Relaxed structures from a DFT study of Cu substituting for Al at the coincidence interface of Al-terminated θ-CuAl2(001) with Ti(0001)

They can include metastable forms and reference structures, such as a clean host or a free molecule. Learned potentials proposed many of the starting structures, and made any amorphous part.

A periodic cell (Al59Cu31Ti60), relaxed in r2SCAN with the first 33 atoms held:
150
Lattice="6.0007 6.0007 0 -12.0015 6.0007 0 -1.7239 -0.3663 21.6312" pbc="T T T"
Cu -4.832 5.656 0.276
Al -7.832 8.625 0.277
Al -4.163 10.399 0.41
Al -1.536 2.36 0.466
Ti 0.922 6.165 18.392
Ti -7.492 8.605 18.368
Ti -3.84 4.972 18.502
Ti -0.301 1.353 18.566
Ti -6.139 2.636 18.611
Ti 3.599 5.186 18.623
Ti -8.747 3.722 18.656
Ti -0.957 4.064 18.813
Ti -9.323 6.45 18.86
Ti -4.796 7.582 18.874
Ti 1.766 3.114 19.14
Ti -6.548 5.341 19.232
Ti -2.065 6.854 19.246
Ti -3.009 1.9 19.301
Ti -5.499 10.45 19.293
Cu -2.578 4.207 20.701
Cu 0.561 7.338 20.675
Cu -8.02 9.751 20.707
Al -4.906 3.702 20.839
Cu -11.01 6.674 20.825
Al 1.985 5.353 20.946
Al -6.831 7.6 20.859
Al -1.377 0.163 21.082
Al -0.518 2.738 21.098
Al -9.131 5.097 21.092
Al -7.426 2.849 21.201
Al -4.099 6.186 21.247
Cu -3.94 8.69 21.194
Al -0.828 5.589 21.53
Cu -3.825 7.807 1.307
Cu -6.873 10.854 1.302
Cu -1.007 4.821 1.389
Cu 2.045 7.743 1.386
Cu -10.02 7.781 1.393
Cu -6.728 4.516 1.49
Al -7.898 6.676 2.374
Al -5.983 8.687 2.451
Al 0.042 2.771 2.645
Al -3.006 3.802 2.581
Al 3.026 3.832 2.57
Al 1.073 5.734 2.648
Al -1.954 6.795 2.588
Al 4.114 6.765 2.63
Al -2.832 9.739 2.603
Al -10.821 5.703 2.664
Al -4.905 5.785 2.724
Al 0.031 8.601 2.722
Cu -6.888 10.732 3.72
Cu -3.901 1.759 3.79
Cu -0.963 4.778 3.779
Cu -9.9 7.757 3.773
Cu -3.966 7.834 3.766
Cu -6.938 4.784 3.854
Al -3.047 5.747 4.92
Al 3.033 5.68 4.942
Al -7.888 8.739 4.947
Al 0.031 0.806 4.958
Al -1.871 2.729 4.964
Al -4.881 3.81 4.994
Al 1.108 3.852 4.973
Al -8.954 5.747 5.014
Al 0.023 6.835 4.987
Al -6.011 6.859 5.011
Al -1.902 8.747 5.02
Al -4.877 9.844 4.974
Cu -6.894 10.759 6.15
Cu -3.912 1.739 6.175
Cu -0.981 4.814 6.163
Cu -9.947 7.792 6.172
Cu -3.976 7.843 6.191
Cu -6.919 4.77 6.258
Al -1.935 6.919 7.135
Al -1.826 0.776 7.201
Al -0.029 2.8 7.268
Al 3.103 3.777 7.322
Al -3.064 3.88 7.289
Al -5.886 2.702 7.358
Al 1.117 5.687 7.379
Al -10.877 5.765 7.397
Al -4.946 5.843 7.358
Al -7.884 6.843 7.369
Al -5.966 8.764 7.427
Al -2.883 9.801 7.518
Cu -3.684 1.664 8.566
Cu -1.129 5.101 8.578
Cu -10.036 7.86 8.619
Cu -6.8 4.64 8.735
Cu -3.898 7.84 8.706
Cu -6.888 10.805 8.667
Al -0.437 1.202 9.495
Al -1.348 7.839 9.562
Al 2.938 5.275 9.658
Al -3.516 5.624 9.694
Al -8.854 5.837 9.707
Al -4.749 10.025 9.673
Al -2.22 3.261 9.805
Al 0.561 3.737 9.774
Cu 0.689 6.332 9.846
Al -5.991 6.791 9.829
Al -7.936 8.704 9.769
Al -5.01 3.161 9.967
Ti -3.259 1.28 11.445
Ti -1.433 5.513 11.357
Ti -10.325 7.761 11.383
Ti -7.064 4.265 11.485
Ti -3.213 8.162 11.486
Ti -6.713 11.602 11.572
Ti -5.927 8.866 11.835
Ti -7.803 6.963 11.918
Ti 1.254 4.942 12.016
Ti -0.87 2.532 12.068
Ti -3.525 3.914 12.096
Ti -9.783 4.879 12.14
Ti 0.023 7.595 12.133
Ti -4.83 6.12 12.329
Ti -8.449 9.616 12.351
Ti -2.086 7.002 13.898
Ti -5.615 3.423 14.039
Ti -0.967 4.529 13.995
Ti 3.787 5.715 13.99
Ti -3.152 2.242 14.121
Ti 1.476 3.311 14.101
Ti -6.846 5.769 14.142
Ti -9.432 6.85 14.061
Ti -4.506 8.121 14.125
Ti -5.742 10.563 14.069
Ti -8.339 3.629 14.184
Ti -0.067 1.179 14.45
Ti 1.163 6.074 14.431
Ti -7.192 8.355 14.513
Ti -3.573 4.907 14.684
Ti -0.294 7.564 16.028
Ti -8.676 9.931 16.117
Ti -9.845 5.038 16.211
Ti -1.447 2.755 16.332
Ti -5.099 6.35 16.359
Ti -3.018 0.604 16.51
Ti -6.679 4.168 16.567
Ti 0.734 4.222 16.628
Ti -1.733 5.427 16.633
Ti -7.728 6.597 16.639
Ti -10.227 7.71 16.616
Ti -5.41 8.994 16.638
Ti -4.154 3.011 16.693
Ti -12.507 5.413 16.668
Ti -2.914 7.893 16.678

A periodic cell (Al59Cu31Ti60), relaxed in r2SCAN with the first 33 atoms held:
150
Lattice="6.0007 6.0007 0 -12.0015 6.0007 0 -1.7239 -0.3663 21.6312" pbc="T T T"
Cu -4.832 5.656 0.276
Al -7.832 8.625 0.277
Al -4.163 10.399 0.41
Al -1.536 2.36 0.466
Ti 0.922 6.165 18.392
Ti -7.492 8.605 18.368
Ti -3.84 4.972 18.502
Ti -0.301 1.353 18.566
Ti -6.139 2.636 18.611
Ti 3.599 5.186 18.623
Ti -8.747 3.722 18.656
Ti -0.957 4.064 18.813
Ti -9.323 6.45 18.86
Ti -4.796 7.582 18.874
Ti 1.766 3.114 19.14
Ti -6.548 5.341 19.232
Ti -2.065 6.854 19.246
Ti -3.009 1.9 19.301
Ti -5.499 10.45 19.293
Cu -2.578 4.207 20.701
Cu 0.561 7.338 20.675
Cu -8.02 9.751 20.707
Al -4.906 3.702 20.839
Cu -11.01 6.674 20.825
Al 1.985 5.353 20.946
Al -6.831 7.6 20.859
Al -1.377 0.163 21.082
Al -0.518 2.738 21.098
Al -9.131 5.097 21.092
Al -7.426 2.849 21.201
Al -4.099 6.186 21.247
Cu -3.94 8.69 21.194
Al -0.828 5.589 21.53
Cu -3.783 7.821 1.29
Cu -6.802 10.889 1.304
Cu -0.866 4.795 1.409
Cu -9.953 7.819 1.432
Cu 2.052 7.819 1.393
Cu -6.672 4.548 1.501
Al -7.828 6.704 2.412
Al -5.917 8.72 2.446
Al -1.884 6.798 2.545
Al -1.86 0.782 2.622
Al -2.905 3.83 2.602
Al 3.128 3.854 2.61
Al -2.751 9.772 2.594
Al 0.103 2.752 2.693
Al -10.713 5.743 2.679
Al -4.814 5.797 2.726
Al 1.173 5.769 2.665
Al 0.067 8.656 2.789
Cu -3.868 7.856 3.725
Cu -6.779 10.803 3.717
Cu -3.839 1.818 3.812
Cu -0.853 4.82 3.796
Cu -9.793 7.79 3.847
Cu -6.831 4.842 3.89
Al 3.111 5.728 4.926
Al -2.923 5.792 4.925
Al -4.737 9.899 4.876
Al 0.184 0.882 5.005
Al -1.771 2.776 4.957
Al 1.21 3.862 5.016
Al -5.92 6.915 5.002
Al 0.084 6.912 4.993
Al -7.762 8.801 4.952
Al -4.807 3.877 5.062
Al -8.791 5.834 5.103
Al -1.826 8.868 5.081
Cu -3.86 7.851 6.118
Cu -6.764 10.847 6.118
Cu -3.832 1.83 6.208
Cu -0.845 4.863 6.184
Cu -9.782 7.824 6.311
Cu -6.8 4.852 6.375
Cu -3.189 10.129 6.958
Al -1.693 0.923 7.065
Al -1.774 7.002 7.161
Al -2.908 3.942 7.296
Al 3.205 3.865 7.252
Al 1.268 5.749 7.286
Al -4.798 5.918 7.298
Al -5.75 8.937 7.344
Al 0.18 2.869 7.423
Al -5.768 2.846 7.524
Al -10.778 5.95 7.695
Al -7.94 6.545 7.852
Cu -3.634 8.164 8.541
Cu -6.842 10.974 8.544
Cu -3.554 1.72 8.615
Cu -0.951 5.041 8.597
Cu -9.746 7.982 8.857
Cu -6.372 4.926 9.104
Al -8.764 4.353 9.512
Al -1.019 1.159 9.596
Al 2.915 5.133 9.646
Al -3.417 5.748 9.588
Al -7.588 8.902 9.605
Al -5.623 7.226 9.679
Al -1.395 7.9 9.661
Al -2.22 3.388 9.922
Al 0.684 6.41 9.853
Al 0.58 3.499 10.016
Al -5.195 9.919 10.04
Al -4.965 3.176 10.158
Ti -7.993 6.523 11.007
Ti -10.75 6.723 11.054
Ti -3.217 1.265 11.404
Ti -1.44 5.539 11.413
Ti -3.415 7.99 11.381
Ti -7.098 11.296 11.582
Ti -7.197 3.911 11.732
Ti -9.141 8.973 11.742
Ti -5.1 5.897 11.968
Ti -0.774 2.433 12.108
Ti 1.314 5.054 12.125
Ti -6.334 8.441 12.05
Ti -3.424 3.888 12.245
Ti -9.748 4.532 12.188
Ti 0.072 7.537 12.25
Ti -9.54 6.807 13.757
Ti 3.54 5.272 13.917
Ti -6.977 5.824 13.872
Ti -2.143 6.963 13.911
Ti -1.1 4.421 14.039
Ti -3.157 2.084 14.099
Ti 1.36 3.231 14.072
Ti -5.66 3.414 14.092
Ti -4.662 7.989 14.079
Ti -5.765 10.496 14.059
Ti -8.411 3.554 14.396
Ti -0.26 1.074 14.473
Ti 1.01 6.063 14.545
Ti -7.421 8.454 14.537
Ti -3.7 4.922 14.71
Ti -0.389 7.573 16.095
Ti -9.929 5.059 16.201
Ti -8.77 9.865 16.296
Ti -1.512 2.705 16.414
Ti -5.199 6.322 16.408
Ti -7.814 6.593 16.526
Ti 2.931 6.565 16.462
Ti -10.31 7.658 16.527
Ti -6.721 4.185 16.56
Ti 0.663 4.189 16.624
Ti -12.572 5.378 16.648
Ti -1.802 5.393 16.626
Ti -5.467 8.975 16.607
Ti -4.193 2.997 16.686
Ti -3.001 7.838 16.662

A periodic cell (Al60Cu30Ti60), relaxed in r2SCAN with the first 33 atoms held:
150
Lattice="6.0007 6.0007 0 -12.0015 6.0007 0 -1.7239 -0.3663 21.6312" pbc="T T T"
Cu -4.832 5.656 0.276
Al -7.832 8.625 0.277
Al -4.163 10.399 0.41
Al -1.536 2.36 0.466
Ti 0.922 6.165 18.392
Ti -7.492 8.605 18.368
Ti -3.84 4.972 18.502
Ti -0.301 1.353 18.566
Ti -6.139 2.636 18.611
Ti 3.599 5.186 18.623
Ti -8.747 3.722 18.656
Ti -0.957 4.064 18.813
Ti -9.323 6.45 18.86
Ti -4.796 7.582 18.874
Ti 1.766 3.114 19.14
Ti -6.548 5.341 19.232
Ti -2.065 6.854 19.246
Ti -3.009 1.9 19.301
Ti -5.499 10.45 19.293
Cu -2.578 4.207 20.701
Cu 0.561 7.338 20.675
Cu -8.02 9.751 20.707
Al -4.906 3.702 20.839
Cu -11.01 6.674 20.825
Al 1.985 5.353 20.946
Al -6.831 7.6 20.859
Al -1.377 0.163 21.082
Al -0.518 2.738 21.098
Al -9.131 5.097 21.092
Al -7.426 2.849 21.201
Al -4.099 6.186 21.247
Cu -3.94 8.69 21.194
Al -0.828 5.589 21.53
Cu -3.775 7.808 1.296
Cu -6.797 10.87 1.309
Cu -0.844 4.772 1.41
Cu -9.95 7.81 1.427
Cu 2.09 7.767 1.391
Cu -6.663 4.535 1.495
Al -7.814 6.689 2.388
Al -5.903 8.7 2.446
Al -1.87 6.771 2.545
Al -2.88 3.799 2.6
Al 3.144 3.832 2.617
Al 4.171 6.762 2.627
Al -2.753 9.764 2.587
Al 0.116 2.734 2.695
Al -10.723 5.74 2.67
Al 1.192 5.737 2.659
Al -4.784 5.773 2.724
Al 0.102 8.62 2.747
Cu -3.854 7.84 3.74
Cu -6.766 10.773 3.731
Cu -3.814 1.785 3.805
Cu -0.838 4.791 3.799
Cu -9.781 7.774 3.841
Cu -6.817 4.815 3.868
Al 3.135 5.697 4.93
Al -2.9 5.774 4.936
Al -4.735 9.881 4.901
Al 0.204 0.848 5.024
Al -1.751 2.741 4.958
Al -4.77 3.847 5.03
Al 1.228 3.833 5.023
Al -5.893 6.884 5.005
Al 0.136 6.85 4.99
Al -1.746 8.746 4.975
Al -7.749 8.769 4.964
Al -8.785 5.829 5.067
Cu -3.831 7.851 6.144
Cu -6.736 10.813 6.142
Cu -3.81 1.796 6.199
Cu -0.831 4.821 6.183
Cu -6.773 4.81 6.31
Cu -9.78 7.8 6.308
Al -1.687 0.88 7.076
Al -2.955 9.974 7.071
Al -1.767 6.939 7.208
Al 3.227 3.829 7.262
Al -2.909 3.916 7.294
Al 1.283 5.71 7.289
Al -4.798 5.897 7.326
Al -5.871 8.788 7.333
Al 0.186 2.827 7.429
Al -5.764 2.778 7.465
Al -10.775 5.955 7.717
Al -7.83 6.692 7.75
Cu -3.552 1.69 8.606
Cu -0.929 4.963 8.586
Cu -3.692 8.119 8.596
Cu -6.817 10.926 8.568
Cu -6.539 4.816 8.932
Cu -9.736 7.955 8.865
Al -1.053 1.12 9.609
Al 2.888 5.114 9.638
Al -3.354 5.753 9.587
Al -7.59 8.862 9.632
Al -8.855 4.407 9.669
Al -1.385 8.04 9.659
Al 0.635 6.42 9.824
Al -5.665 7.059 9.776
Al -2.216 3.368 9.924
Al 0.567 3.459 10.028
Al -4.954 3.211 10.087
Al -5.233 9.809 10.074
Ti -10.754 6.664 11.009
Ti -8.085 6.552 11.064
Ti -3.268 1.267 11.384
Ti -1.454 5.529 11.429
Ti -3.383 7.996 11.403
Ti -7.131 11.259 11.573
Ti -7.079 4.071 11.709
Ti -9.178 8.979 11.734
Ti -0.786 2.364 12.118
Ti 1.297 5.058 12.11
Ti -6.371 8.391 12.093
Ti -3.454 3.839 12.227
Ti -9.792 4.482 12.236
Ti -4.879 5.929 12.18
Ti 0.015 7.573 12.205
Ti -9.546 6.803 13.729
Ti 3.52 5.281 13.915
Ti -6.955 5.864 13.936
Ti -2.164 6.966 13.898
Ti -1.099 4.402 14.041
Ti -3.162 2.063 14.086
Ti 1.355 3.233 14.074
Ti -5.659 3.424 14.088
Ti -4.652 8.04 14.091
Ti -5.799 10.517 14.072
Ti -8.383 3.575 14.413
Ti -0.264 1.09 14.518
Ti 0.99 6.069 14.524
Ti -7.458 8.474 14.565
Ti -3.67 4.896 14.722
Ti -0.395 7.578 16.086
Ti -9.931 5.068 16.194
Ti -8.781 9.879 16.308
Ti -1.526 2.712 16.425
Ti -5.191 6.332 16.381
Ti -7.81 6.598 16.548
Ti 2.92 6.568 16.457
Ti -10.307 7.664 16.529
Ti -6.713 4.194 16.572
Ti 0.654 4.191 16.618
Ti -1.798 5.399 16.632
Ti -5.466 8.981 16.617
Ti -4.199 2.992 16.691
Ti -12.576 5.378 16.658
Ti -2.998 7.844 16.666

A slab (Al59Cu31Ti60, net moment 6.5 μB), relaxed in r2SCAN with the first 33 atoms held:
150
Lattice="6.0007 6.0007 0 -12.0015 6.0007 0 0 0 32.61" pbc="T T F"
Ti -7.492 8.605 13.248
Ti 0.922 6.165 13.272
Ti -0.301 1.353 13.446
Ti -3.84 4.972 13.382
Ti 3.599 5.186 13.503
Ti -0.138 8.637 13.491
Ti -2.746 9.723 13.536
Ti -0.957 4.064 13.693
Ti -9.323 6.45 13.74
Ti -4.796 7.582 13.754
Ti 1.766 3.114 14.02
Ti -6.548 5.341 14.112
Ti -2.065 6.854 14.126
Ti -3.009 1.9 14.181
Ti -5.499 10.45 14.173
Cu -2.578 4.207 15.581
Cu 0.561 7.338 15.555
Cu -8.02 9.751 15.587
Al -4.906 3.702 15.719
Cu -11.01 6.674 15.705
Al -6.831 7.6 15.739
Al 1.985 5.353 15.826
Al -0.518 2.738 15.978
Al -9.131 5.097 15.972
Al 4.624 6.164 15.962
Al -4.099 6.186 16.127
Cu -3.94 8.69 16.074
Al -1.425 8.85 16.081
Al -0.828 5.589 16.41
Cu -6.556 5.29 16.787
Al -9.556 8.259 16.788
Al -5.887 10.033 16.922
Al -3.26 1.994 16.977
Ti -2.146 5.584 6.495
Ti -7.033 4.197 6.625
Ti 2.477 6.781 6.649
Ti 1.3 1.8 6.702
Ti 0.708 4.711 6.694
Ti 5.411 5.876 6.683
Ti -7.88 7.08 6.692
Ti -3.024 8.3 6.705
Ti -5.912 8.977 6.738
Ti -3.984 3.598 6.792
Ti -1.34 2.506 7.038
Ti -9.728 4.929 7.022
Ti 3.45 3.722 7.109
Ti -0.162 7.315 7.093
Ti -4.888 6.175 7.161
Ti -5.761 3.295 8.895
Ti -1.036 4.471 8.862
Ti 3.782 5.667 8.858
Ti -6.855 5.791 8.935
Ti -3.252 2.195 9.022
Ti 1.502 3.342 8.954
Ti -9.431 6.827 8.951
Ti -2.107 6.993 8.963
Ti -4.587 8.093 9
Ti -5.668 10.605 8.951
Ti 1.14 6.019 9.184
Ti -2.454 9.676 9.19
Ti -0.114 1.258 9.264
Ti -7.255 8.429 9.251
Ti -3.657 4.855 9.351
Ti 3.293 3.899 11.037
Ti -0.283 7.497 10.978
Ti -1.501 2.715 11.234
Ti -9.887 5.05 11.23
Ti -5.096 6.324 11.204
Ti -6.715 4.165 11.437
Ti 2.922 6.586 11.38
Ti 0.682 4.22 11.47
Ti -1.817 5.381 11.461
Ti -7.74 6.627 11.469
Ti -10.268 7.713 11.487
Ti -5.463 8.986 11.487
Ti -6.549 11.444 11.509
Ti -4.184 3.031 11.552
Ti -2.935 7.879 11.587
Cu 3.406 4.482 17.831
Cu -5.545 7.423 17.822
Cu 0.272 1.405 17.9
Cu -2.71 4.45 17.902
Cu 0.342 7.362 17.898
Cu -2.445 10.136 17.976
Al -9.606 6.308 18.861
Al -7.695 8.313 18.963
Al -1.646 2.406 19.139
Al -4.7 3.417 19.105
Al 1.309 3.458 19.087
Al -3.662 6.413 19.102
Al -4.551 9.358 19.1
Al -6.601 5.392 19.226
Al -0.626 5.353 19.159
Al 2.401 6.398 19.153
Al -1.676 8.227 19.213
Al -6.548 11.337 19.177
Cu 0.388 1.382 20.281
Cu -8.651 4.41 20.311
Cu -2.664 4.393 20.291
Cu 3.384 4.37 20.26
Cu -5.67 7.443 20.274
Cu 0.384 7.383 20.297
Al -3.583 2.343 21.484
Al 2.378 2.381 21.494
Al -6.597 3.442 21.504
Al -0.599 3.452 21.5
Al 1.314 5.331 21.502
Al -10.679 5.368 21.485
Al -4.702 5.38 21.488
Al -1.692 6.442 21.498
Al 4.325 6.43 21.509
Al -7.726 6.481 21.494
Al -3.6 8.336 21.522
Al -6.611 9.444 21.487
Cu 0.346 1.403 22.703
Cu -8.655 4.399 22.68
Cu -2.66 4.416 22.674
Cu 3.36 4.404 22.707
Cu -5.655 7.411 22.683
Cu 0.358 7.395 22.682
Al -1.716 2.362 23.844
Al -4.716 3.464 23.815
Al -0.592 5.338 23.84
Al -6.603 5.362 23.822
Al -1.709 8.34 23.846
Al -4.716 9.465 23.85
Al 1.333 3.429 23.91
Al -3.645 6.428 23.934
Al -9.59 6.451 23.858
Al 2.393 6.458 23.859
Al -7.691 8.355 23.868
Al -6.619 11.376 23.916
Cu -8.663 4.388 25.113
Cu -2.645 4.417 25.106
Cu -5.647 7.426 25.136
Cu 0.338 7.392 25.115
Cu 0.351 1.407 25.197
Cu 3.355 4.41 25.218
Cu -4.929 5.13 25.822
Al -6.627 3.432 26.143
Al -0.607 3.506 26.106
Al 1.246 5.327 26.107
Al -1.723 6.471 26.107
Al 4.106 6.658 26.071
Al -9.417 8.171 26.09
Al -3.565 8.321 26.108
Al -6.535 9.486 26.125
Al -4.694 11.324 26.125
Al -3.762 2.544 26.202
Al -7.529 6.295 26.214

A slab (Al59Cu31Ti60, net moment 6.5 μB), relaxed in r2SCAN with the first 33 atoms held:
150
Lattice="6.0007 6.0007 0 -12.0015 6.0007 0 0 0 32.61" pbc="T T F"
Ti -7.492 8.605 13.248
Ti 0.922 6.165 13.272
Ti -0.301 1.353 13.446
Ti -3.84 4.972 13.382
Ti 3.599 5.186 13.503
Ti -0.138 8.637 13.491
Ti -2.746 9.723 13.536
Ti -0.957 4.064 13.693
Ti -9.323 6.45 13.74
Ti -4.796 7.582 13.754
Ti 1.766 3.114 14.02
Ti -6.548 5.341 14.112
Ti -2.065 6.854 14.126
Ti -3.009 1.9 14.181
Ti -5.499 10.45 14.173
Cu -2.578 4.207 15.581
Cu 0.561 7.338 15.555
Cu -8.02 9.751 15.587
Al -4.906 3.702 15.719
Cu -11.01 6.674 15.705
Al -6.831 7.6 15.739
Al 1.985 5.353 15.826
Al -0.518 2.738 15.978
Al -9.131 5.097 15.972
Al 4.624 6.164 15.962
Al -4.099 6.186 16.127
Cu -3.94 8.69 16.074
Al -1.425 8.85 16.081
Al -0.828 5.589 16.41
Cu -6.556 5.29 16.787
Al -9.556 8.259 16.788
Al -5.887 10.033 16.922
Al -3.26 1.994 16.977
Ti -2.15 5.581 6.5
Ti -7.035 4.195 6.625
Ti 2.476 6.78 6.648
Ti 1.298 1.801 6.702
Ti 0.707 4.709 6.695
Ti 5.411 5.877 6.683
Ti -7.883 7.081 6.691
Ti -3.024 8.298 6.705
Ti -5.912 8.976 6.737
Ti -3.989 3.596 6.789
Ti -1.342 2.507 7.039
Ti -9.729 4.928 7.022
Ti 3.45 3.722 7.109
Ti -0.163 7.313 7.094
Ti -4.892 6.174 7.161
Ti -5.763 3.295 8.896
Ti -1.035 4.471 8.865
Ti 3.782 5.667 8.859
Ti -6.857 5.79 8.934
Ti -3.253 2.195 9.021
Ti 1.503 3.341 8.954
Ti -9.433 6.827 8.951
Ti -2.108 6.993 8.965
Ti -4.589 8.092 8.998
Ti -5.67 10.604 8.95
Ti 1.14 6.019 9.185
Ti -2.457 9.676 9.191
Ti -0.115 1.258 9.264
Ti -3.657 4.854 9.348
Ti -7.257 8.428 9.251
Ti 3.293 3.898 11.038
Ti -0.284 7.497 10.979
Ti -1.501 2.715 11.234
Ti -9.888 5.05 11.232
Ti -5.097 6.322 11.202
Ti -6.716 4.165 11.437
Ti 2.921 6.586 11.381
Ti 0.681 4.22 11.47
Ti -1.818 5.38 11.461
Ti -7.74 6.627 11.469
Ti -10.269 7.713 11.486
Ti -5.464 8.985 11.487
Ti -6.549 11.444 11.509
Ti -4.185 3.031 11.551
Ti -2.936 7.878 11.587
Cu 3.394 4.497 17.817
Cu -5.543 7.433 17.821
Cu 0.267 1.409 17.888
Cu -2.721 4.463 17.901
Cu 0.312 7.398 17.903
Cu -2.45 10.134 17.983
Al -9.603 6.31 18.859
Al -7.696 8.324 18.944
Al -1.661 2.416 19.13
Al -4.71 3.434 19.113
Al 1.286 3.486 19.057
Al -3.691 6.403 19.117
Al 2.378 6.418 19.146
Al -4.552 9.359 19.118
Al -6.6 5.399 19.236
Al -0.655 5.388 19.171
Al -6.547 11.34 19.164
Al -1.706 8.229 19.253
Cu 3.375 4.384 20.227
Cu 0.382 1.399 20.25
Cu -8.645 4.402 20.329
Cu -2.679 4.4 20.293
Cu -5.684 7.45 20.275
Cu 0.364 7.405 20.314
Al 2.38 2.389 21.441
Al -3.604 2.361 21.491
Al -6.585 3.472 21.535
Al -0.601 3.47 21.476
Al -10.67 5.379 21.464
Al 1.298 5.361 21.487
Al -1.719 6.447 21.54
Al -7.729 6.48 21.499
Al 4.311 6.454 21.458
Al -6.613 9.468 21.458
Al -4.673 5.431 21.568
Al -3.621 8.332 21.562
Cu 0.35 1.414 22.65
Cu -8.65 4.414 22.71
Cu -2.639 4.392 22.678
Cu 3.348 4.43 22.651
Cu 0.351 7.421 22.714
Cu -5.699 7.454 22.687
Cu -3.535 6.549 23.748
Al -1.708 2.335 23.825
Al -4.701 3.494 23.837
Al 1.308 3.468 23.828
Al -6.594 5.396 23.843
Al -9.613 6.461 23.844
Al 2.385 6.457 23.848
Al -7.744 8.383 23.842
Al -6.6 11.369 23.829
Al -0.609 5.373 23.853
Al -1.742 8.324 23.894
Al -4.702 9.469 23.862
Cu 0.34 1.418 25.108
Cu -2.629 4.365 25.091
Cu 3.343 4.418 25.125
Cu -5.723 7.466 25.115
Cu -8.653 4.383 25.173
Cu 0.314 7.427 25.176
Al -4.592 5.493 25.955
Al -3.592 2.328 26.076
Al -0.559 3.5 26.063
Al -6.454 3.631 26.061
Al 1.271 5.334 26.093
Al -10.718 5.366 26.106
Al -1.797 6.437 26.069
Al -7.758 6.478 26.093
Al 4.257 6.502 26.07
Al -9.587 8.335 26.088
Al -3.615 8.255 26.053
Al -6.567 9.555 26.078

A slab (Al59Cu31Ti60, net moment 7.8 μB), relaxed in r2SCAN with the first 33 atoms held:
150
Lattice="6.0007 6.0007 0 -12.0015 6.0007 0 0 0 32.61" pbc="T T F"
Ti -7.492 8.605 13.248
Ti 0.922 6.165 13.272
Ti -0.301 1.353 13.446
Ti -3.84 4.972 13.382
Ti 3.599 5.186 13.503
Ti -0.138 8.637 13.491
Ti -2.746 9.723 13.536
Ti -0.957 4.064 13.693
Ti -9.323 6.45 13.74
Ti -4.796 7.582 13.754
Ti 1.766 3.114 14.02
Ti -6.548 5.341 14.112
Ti -2.065 6.854 14.126
Ti -3.009 1.9 14.181
Ti -5.499 10.45 14.173
Cu -2.578 4.207 15.581
Cu 0.561 7.338 15.555
Cu -8.02 9.751 15.587
Al -4.906 3.702 15.719
Cu -11.01 6.674 15.705
Al -6.831 7.6 15.739
Al 1.985 5.353 15.826
Al -0.518 2.738 15.978
Al -9.131 5.097 15.972
Al 4.624 6.164 15.962
Al -4.099 6.186 16.127
Cu -3.94 8.69 16.074
Al -1.425 8.85 16.081
Al -0.828 5.589 16.41
Cu -6.556 5.29 16.787
Al -9.556 8.259 16.788
Al -5.887 10.033 16.922
Al -3.26 1.994 16.977
Cu -5.803 6.617 5.112
Ti -4.365 3.479 6.524
Ti -7.101 4.336 6.606
Ti 2.496 6.662 6.621
Ti 1.321 1.798 6.66
Ti 0.586 4.683 6.674
Ti 5.447 5.87 6.678
Ti -7.81 7.062 6.712
Ti -3.059 8.227 6.683
Ti -5.855 8.938 6.694
Ti -2.346 5.263 6.767
Ti -1.315 2.534 6.998
Ti -9.751 4.901 6.999
Ti 3.478 3.732 7.103
Ti -0.213 7.354 7.121
Ti -4.925 6.111 7.244
Ti -3.278 2.253 8.876
Ti -5.808 3.317 8.904
Ti 1.542 3.359 8.917
Ti 3.811 5.704 8.872
Ti -9.44 6.827 8.928
Ti -5.661 10.605 8.947
Ti -0.982 4.439 8.962
Ti -6.902 5.788 9.016
Ti -2.13 6.952 8.969
Ti -4.609 8.077 9.015
Ti 1.156 6.042 9.149
Ti -0.102 1.284 9.232
Ti -2.487 9.637 9.182
Ti -7.262 8.441 9.257
Ti -3.644 4.828 9.399
Ti 3.297 3.921 11.034
Ti -0.296 7.484 10.961
Ti -1.523 2.7 11.233
Ti -9.88 5.056 11.226
Ti -5.108 6.316 11.215
Ti -6.735 4.156 11.449
Ti 2.918 6.594 11.365
Ti -4.2 3.02 11.511
Ti 0.68 4.228 11.459
Ti -1.807 5.38 11.505
Ti 5.455 5.461 11.498
Ti -7.746 6.64 11.487
Ti -10.27 7.725 11.475
Ti -5.466 8.99 11.485
Ti -2.942 7.867 11.592
Cu 3.399 4.486 17.826
Cu -5.544 7.426 17.822
Cu 0.268 1.407 17.895
Cu -2.721 4.455 17.902
Cu 0.33 7.377 17.901
Cu -2.451 10.136 17.979
Al -9.608 6.311 18.864
Al -7.696 8.316 18.963
Al -1.652 2.413 19.14
Al -4.708 3.423 19.112
Al 1.295 3.472 19.07
Al -3.663 6.419 19.104
Al -4.553 9.357 19.112
Al -6.61 5.397 19.227
Al -0.644 5.376 19.167
Al 2.392 6.409 19.154
Al -1.681 8.238 19.238
Al -6.549 11.34 19.17
Cu 3.379 4.378 20.245
Cu 0.388 1.388 20.266
Cu -8.653 4.409 20.323
Cu -2.67 4.403 20.296
Cu -5.669 7.442 20.278
Cu 0.379 7.392 20.312
Al -3.595 2.36 21.491
Al -6.6 3.446 21.525
Al -0.601 3.464 21.497
Al 1.304 5.349 21.51
Al -10.675 5.368 21.488
Al -4.705 5.386 21.487
Al -7.721 6.477 21.498
Al -1.691 6.456 21.522
Al 4.315 6.45 21.481
Al -3.596 8.341 21.542
Al -9.613 8.379 21.461
Al -6.607 9.449 21.48
Cu 0.355 1.409 22.668
Cu -8.646 4.412 22.711
Cu -2.658 4.421 22.688
Cu 3.358 4.417 22.671
Cu -5.657 7.419 22.695
Cu 0.364 7.415 22.722
Al -1.703 2.343 23.834
Al -4.702 3.495 23.835
Al -6.583 5.38 23.83
Al 1.321 3.445 23.854
Al -0.594 5.362 23.855
Al -9.6 6.456 23.863
Al 2.396 6.454 23.871
Al -7.714 8.369 23.855
Al -1.694 8.362 23.906
Al -4.705 9.465 23.862
Al -6.606 11.366 23.85
Al -3.653 6.425 23.956
Cu 0.339 1.407 25.14
Cu -2.647 4.394 25.106
Cu -5.675 7.42 25.136
Cu -8.642 4.384 25.17
Cu 3.346 4.397 25.162
Cu 0.333 7.438 25.186
Al -6.369 3.725 26.032
Al -3.575 2.364 26.109
Al -0.604 3.495 26.1
Al 1.252 5.328 26.11
Al -7.698 6.454 26.138
Al -1.742 6.454 26.127
Al 4.237 6.502 26.085
Al -9.558 8.284 26.1
Al -3.58 8.294 26.117
Al -6.555 9.487 26.116
Al -4.712 11.334 26.119
